Relaxed structures from a DFT study of these cases:
- an O vacancy with 2 N in place of 2 O beside it near the interface of amorphous Al2O3 on amorphous InGa3Zn2O8
- an O vacancy near the interface of amorphous Al2O3 on amorphous InGa3Zn2O8

They can include metastable forms and reference structures, such as a clean host or a free molecule. Learned potentials proposed many of the starting structures, and made any amorphous part.

A periodic cell (Al52Ga30In10N2O155Zn20, charge +3, net moment 1 μB), relaxed in r2SCAN:
269
Lattice="11 0 0 0 11 0 0 0 25.3497" pbc="T T T"
Ga 8.368 3.89 0.249
O 7.882 9.396 0.227
O 0.291 9.908 0.297
In 2.517 3.899 0.449
O 5.586 7.158 0.641
Zn 3.613 0.68 0.715
Zn 7.59 0.349 0.752
Ga 9.593 9.1 0.944
Ga 5.54 5.212 0.979
Ga 3.421 7.324 1.028
O 5.81 3.207 1.226
O 3.683 5.456 1.198
O 8.937 5.457 1.17
O 1.516 7.725 1.221
In 10.977 6.192 1.278
O 8.99 2.815 1.629
O 3.002 2.299 1.693
Zn 10.937 2.868 1.724
O 3.299 10.1 1.747
O 0.378 0.988 1.783
Zn 1.447 9.709 1.916
O 8.983 10.563 2.147
O 6.269 0.371 2.198
O 9.849 7.798 2.34
O 0.769 4.472 2.361
Ga 6.033 2.111 2.645
O 6.003 5.531 2.81
Zn 8.285 6.424 2.764
O 3.941 7.81 2.792
O 7.22 8.022 3.024
Ga 10.289 0.386 3.165
Zn 8.688 3.713 3.267
Ga 5.616 7.294 3.383
Ga 2.811 2.028 3.471
Ga 3.857 9.889 3.466
In 7.278 10.022 3.473
O 0.366 9.831 3.601
O 4.634 2.567 3.879
Zn 4.738 4.592 3.88
O 0.921 6.727 3.9
O 7.271 2.503 3.957
Ga 10.682 8.086 3.973
Ga 1.245 4.834 4.107
O 2.866 0.366 4.151
O 10.009 1.865 4.278
O 8.719 5.272 4.31
Zn 2.759 7.165 4.304
O 5.417 9.782 4.42
O 1.755 2.978 4.6
O 3.112 5.252 4.734
O 8.627 10.71 4.935
O 2.946 8.926 5.036
Zn 1.586 10.356 5.107
Ga 8.305 1.557 5.2
O 5.198 7.255 5.21
Ga 5.468 2.495 5.577
O 5.873 4.305 5.622
O 10 8.022 5.648
Zn 10.721 2.892 5.834
O 0.501 4.708 5.86
Ga 4.601 8.881 5.99
O 6.649 1.212 6.142
In 7.793 4.985 6.194
Zn 4.752 5.866 6.383
O 8.768 2.897 6.493
In 2.427 3.877 6.546
Zn 10.697 6.341 6.576
In 9.081 9.604 6.688
O 0.518 10.335 6.655
O 4.038 2.474 6.766
O 4.491 10.481 7.003
O 7.042 9.202 7.2
O 0.951 2.438 7.428
O 1.291 7.074 7.442
Ga 6.271 10.851 7.36
O 9.123 5.801 7.504
O 6.26 6.057 7.641
Zn 1.58 0.582 7.679
Ga 0.819 8.774 7.711
O 3.633 5.124 7.774
O 4.171 8.071 7.794
O 8.825 0.278 8.093
In 8 2.223 8.436
Ga 4.434 1.946 8.477
O 10.098 8.892 8.457
O 6.102 1.173 8.715
Zn 2.839 6.766 8.661
Ga 3.826 9.819 8.688
In 6.14 7.872 8.761
O 1.982 9.605 8.823
O 3.12 0.787 8.918
O 7.065 4.021 8.936
Ga 5.374 4.859 8.928
Ga 0.315 2.71 9.16
Zn 8.732 5.098 9.239
O 9.611 3.243 9.537
O 4.466 3.323 9.695
O 5.429 9.704 9.652
O 0.174 0.922 9.795
O 1.516 3.945 9.835
Ga 9.548 10.955 9.795
Ga 9.472 7.961 9.881
O 4.873 6.318 10.001
O 7.722 7.508 10.015
Zn 1.828 0.06 10.319
O 9.926 6.261 10.414
Zn 6.301 0.209 10.536
O 2.007 6.997 10.515
O 8.176 1.013 10.598
Ga 3.015 3.362 10.805
O 9.799 9.5 10.994
In 0.688 5.463 11.078
O 2.933 9.831 11.256
O 2.388 1.771 11.527
In 9.124 2.621 11.646
Zn 7.909 6.404 11.65
Ga 4.468 6.325 11.787
Ga 2.187 8.298 11.819
O 8.027 4.465 11.878
O 5.292 0.92 12.033
O 3.376 4.73 12.017
O 10.867 3.664 12.182
Zn 3.622 0.15 12.464
O 6.127 6.776 12.516
Ga 1.048 1.512 12.811
Ga 9.872 9.133 12.834
O 10.248 1.133 12.851
O 3.521 7.509 12.912
O 8.531 7.839 13.003
O 0.668 8.43 12.979
O 0.782 5.797 13.173
Ga 6.114 1.763 13.38
O 5.638 3.561 13.42
Al 7.302 4.133 13.412
O 1.956 0.059 13.524
Ga 6.762 8.248 13.532
O 7.933 2.348 13.595
Zn 3.819 4.047 13.74
Al 0.479 4.198 13.739
O 6.611 10.046 13.789
O 1.562 2.829 14.007
Al 0.78 7.165 14.236
O 9.751 10.043 14.44
Ga 9.441 0.929 14.574
N 7.538 5.53 14.61
Al 3.79 7.52 14.737
O 4.205 5.693 14.961
O 5.524 1.353 15.126
O 5.785 7.611 15.081
O 3.432 9.296 15.093
Al 2.06 10.453 15.15
O 2.139 6.867 15.267
O 10.398 7.328 15.278
Al 6.495 10.834 15.334
O 3.277 3.465 15.623
N 0.591 4.373 15.642
Al 5.877 5.786 15.595
Al 8.815 6.565 15.559
O 10.558 2.028 15.714
Al 1.59 2.491 15.828
O 8.094 0.414 15.883
Al 2.611 5.216 15.866
Al 10.01 9.013 15.95
O 2.354 0.937 16.062
O 8.312 8.236 16.055
O 0.732 9.667 16.058
Al 4.826 2.69 16.18
O 5.902 4.096 16.393
Al 9.934 3.541 16.538
O 5.795 9.785 16.531
O 9.035 5.121 16.596
Al 6.649 8.194 16.737
Al 4.13 9.321 16.747
O 8.225 2.854 16.977
O 6.774 6.341 17.132
O 4.157 7.615 17.058
Al 7.427 4.421 17.285
Al 8.07 1.201 17.489
O 2.622 5.314 17.607
O 4.4 1.952 17.682
O 1.601 2.606 17.744
O 2.984 10.173 17.657
Al 1.226 9.614 17.797
Al 2.791 0.997 17.945
O 10.302 9.111 18.119
Al 2.972 6.979 18.187
O 1.501 7.939 18.244
O 6.641 0.606 18.32
O 10.389 3.456 18.291
O 9.492 0.794 18.469
Al 1.337 4.339 18.451
O 6.967 8.509 18.458
O 1.036 0.233 18.596
Al 0.032 1.796 18.627
O 0.199 5.688 18.575
Al 7.366 6.797 18.908
O 7.688 4.769 19.013
Al 10.866 7.412 18.967
Al 9.57 5.034 19.101
O 9.115 6.834 19.066
Al 5.247 1.558 19.23
Al 6.495 10.05 19.367
Al 9.57 10.227 19.365
O 3.508 0.925 19.682
O 4.857 9.328 19.677
O 3.573 6.771 19.807
O 6.083 2.909 20.145
O 2.017 4.244 20.129
O 6.076 6.399 20.064
O 8.066 10.061 20.233
O 0.615 1.905 20.295
Al 1.126 0.14 20.511
O 5.823 0.45 20.618
Al 6.226 4.681 20.57
Al 5.021 7.793 20.644
O 2.231 9.723 20.599
O 0.309 7.452 20.689
Al 3.914 10.464 20.701
O 9.917 4.679 20.772
O 10.564 10.33 20.782
Al 3.058 5.505 20.897
Al 1.436 3.024 21.321
O 4.489 4.608 21.444
Al 6.683 1.789 21.512
Al 0.172 5.82 21.641
Al 1.835 8.15 21.566
O 6.391 8.529 21.615
O 3.719 8.185 21.9
Al 7.725 9.574 21.915
O 8.356 2.349 21.987
O 7.287 4.89 22.047
O 1.927 6.268 21.996
Al 8.951 4.19 22.201
O 1.137 0.394 22.295
O 2.817 2.426 22.286
O 0.579 4.009 22.459
O 4.036 10.914 22.503
Al 10.737 10.188 22.621
Al 4.242 3.38 22.707
O 9.211 9.065 22.734
O 7.207 0.116 22.842
O 9.884 6.032 22.835
O 5.728 2.443 22.864
Al 2.605 0.803 23.083
O 0.92 8.828 23.055
O 5.102 6.416 23.426
Al 8.562 1.381 23.492
Al 6.69 5.776 23.474
Al 4.298 7.949 23.525
Al 9.346 7.488 23.584
Al 5.489 10.835 23.561
O 10.058 0.49 23.887
O 9.342 3.735 23.964
Al 0.104 3.98 24.12
O 7.67 7.131 24.058
O 5.498 9.159 24.138
O 4.132 3.515 24.456
O 2.177 0.55 24.731
O 2.969 8.027 24.666
Al 5.779 2.608 24.798
O 6.707 4.58 24.831
Al 1.137 8.397 24.811
O 5.178 0.884 24.93
O 7.596 1.923 24.887
O 0.976 5.186 25.04
O 10.353 7.716 25.022
O 0.588 2.607 25.118
Al 6.68 8.219 25.087
Al 0.471 0.761 25.263

A periodic cell (Al52Ga30In10N2O155Zn20, charge +3, net moment 1 μB), relaxed in r2SCAN:
269
Lattice="11 0 0 0 11 0 0 0 25.3497" pbc="T T T"
Ga 8.38 3.885 0.246
O 7.897 9.395 0.239
O 0.312 9.912 0.299
In 2.535 3.907 0.452
Zn 7.617 0.355 0.739
Zn 3.646 0.677 0.722
O 5.6 7.169 0.663
Ga 9.616 9.1 0.938
Ga 5.557 5.217 0.976
Ga 3.457 7.334 1.025
O 5.834 3.207 1.227
O 8.971 5.445 1.164
O 3.702 5.461 1.207
O 1.544 7.732 1.221
In 0.006 6.195 1.27
O 9.008 2.801 1.623
O 3.033 2.301 1.686
Zn 10.95 2.872 1.72
O 3.334 10.089 1.743
O 0.411 0.995 1.795
Zn 1.479 9.713 1.914
O 9.016 10.567 2.143
O 6.287 0.36 2.179
O 0.811 4.467 2.336
O 9.877 7.797 2.33
Ga 6.051 2.097 2.638
O 6.032 5.514 2.807
Zn 8.319 6.404 2.757
O 3.974 7.811 2.797
O 7.262 8.004 3.029
Ga 10.319 0.384 3.169
Zn 8.699 3.676 3.269
Ga 5.653 7.278 3.364
In 7.306 10.009 3.44
Ga 2.833 2.017 3.457
Ga 3.899 9.87 3.462
O 0.403 9.834 3.608
O 4.655 2.55 3.875
Zn 4.769 4.57 3.873
O 0.964 6.724 3.866
O 7.287 2.465 3.959
Ga 10.726 8.082 3.95
O 2.916 0.356 4.138
Ga 1.278 4.832 4.082
O 10.016 1.85 4.294
O 8.738 5.242 4.299
Zn 2.792 7.161 4.299
O 5.46 9.771 4.418
O 1.779 2.976 4.579
O 3.147 5.249 4.737
O 8.634 10.683 4.929
O 2.996 8.91 5.047
Zn 1.65 10.355 5.107
Ga 8.31 1.525 5.215
O 5.26 7.232 5.2
Ga 5.466 2.46 5.582
O 5.877 4.271 5.622
O 10.037 7.993 5.618
Zn 10.693 2.93 5.826
O 0.511 4.716 5.816
Ga 4.665 8.855 5.989
O 6.657 1.191 6.165
In 7.801 4.959 6.169
Zn 4.756 5.856 6.361
O 8.757 2.882 6.5
In 2.425 3.866 6.523
Zn 10.714 6.327 6.574
In 9.069 9.538 6.648
O 0.613 10.32 6.668
O 4.021 2.441 6.756
O 4.536 10.438 7.021
O 7.047 9.136 7.221
O 0.914 2.51 7.423
Ga 6.319 10.813 7.384
O 9.142 5.759 7.491
O 1.321 7.031 7.451
O 6.268 6.012 7.624
Zn 1.484 0.658 7.698
Ga 0.9 8.758 7.685
O 3.642 5.096 7.752
O 4.221 8.016 7.776
O 8.773 0.228 8.017
In 7.959 2.196 8.436
O 10.147 8.838 8.355
Ga 4.388 1.872 8.459
O 6.055 1.123 8.729
Zn 2.854 6.75 8.67
Ga 3.842 9.754 8.679
In 6.173 7.805 8.8
O 3.069 0.699 8.874
O 6.985 3.974 8.931
Ga 5.307 4.801 8.888
O 2.036 9.395 8.947
Ga 0.238 2.764 9.155
Zn 8.579 5.161 9.218
O 9.536 3.283 9.546
O 0.173 0.891 9.604
O 4.402 3.265 9.678
O 5.431 9.622 9.704
Ga 9.52 10.966 9.729
O 1.478 3.941 9.842
Ga 9.563 7.896 9.761
O 7.867 7.188 9.875
O 4.853 6.272 9.962
Zn 1.785 0.01 10.293
O 8.133 1.017 10.471
O 10.156 6.305 10.498
Zn 6.235 0.205 10.579
O 2.223 6.861 10.709
Ga 2.958 3.277 10.781
O 9.759 9.465 10.866
In 0.797 5.33 11.311
O 2.859 9.854 11.341
O 2.326 1.718 11.504
In 9.013 2.618 11.638
Ga 4.165 6.333 11.659
Zn 8.523 6.389 11.689
O 8.018 4.538 11.89
Ga 2.134 8.326 11.889
O 5.17 0.993 12.002
O 3.166 4.68 12.027
O 10.912 3.405 12.19
Zn 3.535 0.201 12.523
O 5.973 6.532 12.504
O 10.229 0.936 12.611
Ga 9.834 9.197 12.709
Ga 0.95 1.567 12.771
O 3.509 7.55 12.934
O 8.447 7.899 12.879
O 0.546 8.274 12.933
Al 6.754 4.978 13.005
Ga 6.043 1.926 13.277
O 7.842 1.859 13.269
O 5.576 3.708 13.28
O 0.253 5.563 13.371
Ga 6.666 8.15 13.47
O 1.853 0.102 13.552
Zn 3.724 4.049 13.746
O 6.492 9.946 13.705
Al 0.087 3.874 13.944
O 1.544 2.821 14.092
Ga 9.164 0.971 14.246
Al 0.577 7.027 14.243
O 9.651 10.078 14.302
N 7.39 5.713 14.596
Al 3.701 7.541 14.739
O 9.967 2.677 14.901
O 5.526 1.418 15.042
O 4.137 5.723 14.996
O 5.712 7.634 15.066
O 3.294 9.311 15.105
O 2.034 6.852 15.167
Al 1.933 10.492 15.169
Al 6.446 10.841 15.204
O 10.259 7.368 15.311
O 3.408 3.466 15.629
Al 5.794 5.83 15.687
Al 8.668 6.619 15.673
O 8.055 0.397 15.817
N 0.792 4.267 15.824
Al 9.892 9.09 15.787
Al 1.845 2.623 15.916
Al 2.541 5.257 15.867
O 8.224 8.352 16.047
O 2.251 0.951 16.116
O 0.569 9.756 16.091
Al 4.91 2.676 16.203
O 5.892 4.139 16.447
Al 9.834 3.562 16.461
O 5.714 9.859 16.464
O 8.979 5.124 16.593
Al 6.569 8.285 16.736
Al 4.059 9.373 16.717
O 8.182 2.817 17.008
O 4.146 7.658 17.041
O 6.786 6.423 17.135
Al 7.418 4.388 17.314
Al 8.046 1.144 17.45
O 2.655 5.35 17.614
O 4.413 1.908 17.673
O 2.914 10.171 17.674
O 1.673 2.604 17.842
Al 1.134 9.619 17.832
Al 2.768 0.983 18.003
O 10.375 3.419 18.195
Al 2.983 7.015 18.198
O 1.493 7.929 18.204
O 6.639 0.589 18.331
O 10.339 9.112 18.302
O 9.496 0.784 18.431
Al 1.373 4.357 18.447
O 6.939 8.567 18.454
O 0.192 5.671 18.564
O 1.017 0.254 18.652
Al 0.027 1.813 18.678
Al 7.359 6.856 18.897
O 7.675 4.774 19.021
O 9.108 6.831 19.034
Al 10.865 7.418 18.974
Al 9.561 5.036 19.084
Al 5.253 1.551 19.241
Al 6.49 10.076 19.409
Al 9.571 10.256 19.424
O 3.517 0.921 19.71
O 4.85 9.347 19.702
O 3.581 6.8 19.817
O 6.084 2.923 20.135
O 2.023 4.277 20.141
O 6.085 6.429 20.058
O 0.593 1.937 20.341
O 8.062 10.067 20.265
Al 1.108 0.163 20.556
O 5.848 0.471 20.638
Al 6.245 4.701 20.553
O 2.198 9.731 20.613
O 9.928 4.669 20.75
O 0.32 7.436 20.692
Al 5.028 7.812 20.661
Al 3.884 10.448 20.73
Al 3.074 5.529 20.907
O 10.532 10.405 20.857
Al 1.455 3.052 21.332
O 4.503 4.62 21.428
Al 6.694 1.82 21.507
Al 0.19 5.816 21.64
Al 1.833 8.157 21.581
O 6.399 8.545 21.631
O 3.722 8.226 21.905
Al 7.737 9.584 21.946
O 8.369 2.36 21.984
O 7.299 4.901 22.038
O 1.945 6.283 22.014
Al 8.965 4.207 22.196
O 1.159 0.411 22.334
O 2.832 2.451 22.297
O 0.588 4.035 22.461
O 4.046 10.93 22.514
Al 4.262 3.408 22.707
Al 10.742 10.207 22.665
O 9.88 6.03 22.816
O 9.221 9.066 22.762
O 7.227 0.12 22.87
O 5.745 2.468 22.864
Al 2.63 0.831 23.105
O 0.927 8.836 23.065
O 5.115 6.425 23.394
Al 8.575 1.397 23.492
Al 6.696 5.784 23.466
Al 4.315 7.952 23.521
Al 9.357 7.482 23.589
Al 5.506 10.839 23.563
O 10.066 0.503 23.914
O 9.357 3.737 23.96
Al 0.118 3.985 24.124
O 7.681 7.13 24.068
O 5.512 9.164 24.146
O 4.15 3.533 24.458
O 2.989 8.028 24.663
O 2.201 0.563 24.751
Al 5.793 2.62 24.796
O 6.719 4.589 24.829
Al 1.161 8.398 24.814
O 5.194 0.897 24.925
O 7.611 1.94 24.887
O 0.998 5.195 25.03
O 10.375 7.712 25.02
O 0.605 2.613 25.12
Al 6.691 8.219 25.096
Al 0.493 0.769 25.275

A periodic cell (Al52Ga30In10N2O155Zn20, charge +4), relaxed in r2SCAN:
269
Lattice="11 0 0 0 11 0 0 0 25.3497" pbc="T T T"
Ga 8.326 3.996 0.341
O 7.879 9.481 0.254
O 0.326 9.999 0.273
In 2.523 3.97 0.516
Zn 7.608 0.43 0.663
Zn 3.706 0.714 0.73
O 5.575 7.272 0.719
Ga 9.615 9.171 0.932
Ga 5.536 5.29 0.995
Ga 3.491 7.429 0.989
O 5.912 3.261 1.233
O 3.693 5.544 1.197
O 9.012 5.515 1.184
O 1.559 7.806 1.199
In 0.037 6.274 1.278
O 3.087 2.335 1.686
O 8.98 2.861 1.656
Zn 10.91 2.947 1.713
O 3.363 10.114 1.716
O 0.439 1.087 1.792
Zn 1.503 9.758 1.888
O 6.292 0.408 2.126
O 9.035 10.635 2.118
O 0.866 4.503 2.282
O 9.877 7.856 2.315
Ga 6.038 2.127 2.635
O 6.032 5.542 2.815
Zn 8.34 6.423 2.803
O 3.962 7.849 2.804
Ga 10.342 0.427 3.138
O 7.286 8.016 3.075
Ga 2.838 2.014 3.443
Zn 8.675 3.653 3.356
Ga 5.653 7.313 3.356
Ga 3.9 9.857 3.446
In 7.304 10.042 3.361
O 0.414 9.872 3.574
O 0.954 6.741 3.829
O 4.649 2.573 3.875
Zn 4.783 4.607 3.91
Ga 10.741 8.124 3.92
O 7.244 2.442 4.011
Ga 1.289 4.839 4.05
O 2.922 0.35 4.122
O 9.968 1.858 4.273
Zn 2.799 7.16 4.295
O 8.72 5.244 4.354
O 5.476 9.775 4.378
O 1.749 2.959 4.537
O 3.111 5.236 4.707
O 8.584 10.667 4.913
O 3.008 8.904 5.059
Zn 1.663 10.332 5.084
Ga 8.295 1.494 5.248
O 5.237 7.195 5.187
Ga 5.484 2.449 5.565
O 10.015 7.982 5.574
O 5.865 4.268 5.652
Zn 10.704 2.909 5.765
O 0.497 4.698 5.773
Ga 4.727 8.838 5.95
O 6.654 1.201 6.244
In 7.762 4.968 6.229
Zn 4.775 5.855 6.437
O 8.767 2.868 6.516
In 2.443 3.848 6.468
Zn 10.612 6.265 6.461
In 8.901 9.419 6.564
O 0.537 10.325 6.595
O 4.018 2.405 6.726
O 4.524 10.396 6.997
O 6.899 9.026 7.139
O 0.95 2.436 7.315
O 1.131 7.035 7.406
Ga 6.311 10.762 7.414
Zn 1.567 0.598 7.548
O 9.086 5.841 7.539
Ga 0.745 8.768 7.607
O 6.237 5.934 7.745
O 3.581 5.062 7.784
O 4.158 7.939 7.779
O 8.574 0.106 7.956
Ga 4.364 1.815 8.422
In 7.907 2.113 8.402
Zn 2.707 6.713 8.41
O 9.993 8.86 8.356
Ga 3.781 9.686 8.61
O 3.033 0.641 8.821
O 6.011 1.059 8.774
In 6.085 7.732 8.831
O 1.962 9.342 8.827
Ga 0.266 2.638 9.018
Ga 5.362 4.729 8.974
O 7.028 3.864 9.058
Zn 8.665 4.976 9.185
O 0.087 0.789 9.514
O 9.579 3.15 9.457
O 5.354 9.56 9.648
Ga 9.484 10.764 9.587
O 4.373 3.198 9.653
Ga 9.448 7.765 9.715
O 1.403 3.859 9.793
O 7.715 7.306 10.047
O 5.014 6.108 10.217
Zn 1.677 10.892 10.177
Zn 6.251 0.072 10.533
O 8.171 0.841 10.475
O 9.926 6.136 10.484
Ga 2.881 3.179 10.693
O 2.046 6.723 10.687
O 9.815 9.32 10.816
In 0.593 5.212 11.309
O 2.682 9.713 11.258
O 2.371 1.563 11.395
In 9.239 2.429 11.476
Ga 3.726 6.13 11.46
Zn 8.133 6.221 11.667
O 8.137 4.211 11.913
Ga 2.005 8.214 11.888
O 3.076 4.486 12.032
O 5.278 0.397 12.165
O 0.061 3.345 12.211
Zn 3.474 0.003 12.409
O 10.298 0.935 12.57
Ga 9.834 9.024 12.617
Ga 1.051 1.526 12.718
O 3.513 7.433 12.787
O 6.484 6.063 13.016
O 8.364 7.845 12.956
O 0.486 8.153 12.974
Al 7.098 3.55 13.121
O 5.461 2.981 13.268
O 7.833 1.928 13.425
O 0.163 5.54 13.44
O 1.849 0.018 13.522
Ga 6.105 1.072 13.618
Zn 3.672 3.544 13.655
N 6.628 5.248 13.938
O 1.798 2.725 13.974
Al 0.332 3.845 14
O 9.628 10.034 14.097
Ga 9.34 0.988 14.229
Ga 7.212 8.596 14.185
O 6.837 10.383 14.293
Al 0.431 6.998 14.385
Al 3.636 7.494 14.567
O 10.165 2.633 14.847
O 4.087 5.758 14.991
O 5.754 7.64 14.989
O 1.995 6.862 15.13
O 3.229 9.231 15.093
Al 1.945 10.534 15.17
O 5.816 1.391 15.479
Al 5.725 5.795 15.596
O 10.28 7.619 15.582
O 3.513 3.446 15.689
Al 2.517 5.263 15.845
Al 9.812 9.467 15.77
Al 1.924 2.648 15.879
N 0.886 4.245 15.859
O 8.772 0.255 15.994
O 8.069 8.519 15.994
Al 6.752 10.95 16.042
O 2.383 0.977 16.109
O 0.532 9.981 16.122
O 8.983 5.133 16.196
Al 10.087 3.693 16.337
Al 4.969 2.687 16.352
O 5.984 4.148 16.393
Al 8.922 6.903 16.501
O 5.594 9.772 16.56
Al 3.963 9.335 16.695
Al 6.261 8.154 16.828
O 8.387 2.819 16.874
O 6.916 6.401 16.913
Al 7.575 4.354 17.119
O 4.329 7.668 17.156
Al 8.467 1.221 17.492
O 2.752 5.413 17.598
O 2.916 10.189 17.7
O 7.067 0.253 17.836
O 4.465 1.932 17.856
O 1.751 2.628 17.875
Al 1.133 9.715 17.854
Al 2.791 0.995 18.044
O 1.553 7.987 18.125
O 10.46 3.511 18.168
Al 3.049 7.044 18.212
Al 1.429 4.423 18.329
O 9.156 6.909 18.335
O 10.402 9.231 18.386
O 6.86 8.402 18.477
O 0.266 5.748 18.608
O 1.074 0.345 18.678
O 9.634 0.955 18.71
Al 0.161 1.932 18.73
O 7.875 4.851 18.781
Al 7.358 6.705 18.822
Al 10.945 7.502 18.882
Al 9.677 4.993 18.993
Al 6.546 10.128 19.245
Al 4.972 1.8 19.545
Al 9.602 10.337 19.524
O 4.923 9.451 19.74
O 3.62 6.88 19.846
O 3.416 0.904 19.878
O 6.094 6.346 20.003
O 2.045 4.356 20.098
O 6.137 0.696 20.246
O 5.962 3.115 20.248
O 8.062 9.976 20.197
O 0.633 2.032 20.406
O 2.052 9.705 20.526
Al 1.121 0.257 20.591
O 0.151 7.53 20.646
Al 5.134 7.866 20.635
O 9.819 4.892 20.714
Al 6.022 4.78 20.82
Al 3.745 10.247 20.809
Al 3.004 5.639 20.907
O 10.517 10.55 20.947
Al 1.484 3.183 21.338
Al 6.781 1.79 21.572
O 4.363 4.737 21.563
Al 0.095 5.943 21.615
Al 1.704 8.246 21.569
O 6.459 8.418 21.676
O 3.714 8.452 21.842
Al 7.678 9.606 21.906
O 8.405 2.526 21.987
O 1.853 6.434 21.953
O 7.235 5.029 22.126
Al 8.914 4.399 22.194
O 4.082 0.045 22.446
O 1.229 0.421 22.359
O 2.804 2.567 22.358
O 0.533 4.17 22.409
O 7.047 0.175 22.64
Al 10.709 10.321 22.72
Al 4.237 3.486 22.806
O 9.802 6.097 22.847
O 9.171 9.184 22.804
O 5.743 2.566 22.854
Al 2.671 0.92 23.111
O 0.858 8.894 23.057
O 5.044 6.51 23.385
Al 6.63 5.939 23.537
Al 4.302 8.056 23.466
Al 5.503 10.903 23.534
Al 8.885 1.918 23.605
Al 9.305 7.59 23.622
O 10.135 0.692 23.936
O 9.383 3.733 23.971
Al 0.16 4.098 24.111
O 7.656 7.229 24.147
O 5.481 9.249 24.152
O 4.168 3.58 24.539
O 2.971 8.12 24.616
O 2.256 0.654 24.759
Al 5.817 2.674 24.8
Al 1.156 8.466 24.803
O 5.232 0.956 24.906
O 7.635 2.035 24.856
O 6.721 4.706 24.865
O 1.02 5.307 25.005
O 10.366 7.794 25.022
O 0.643 2.72 25.11
Al 6.644 8.326 25.137
Al 0.557 0.859 25.289
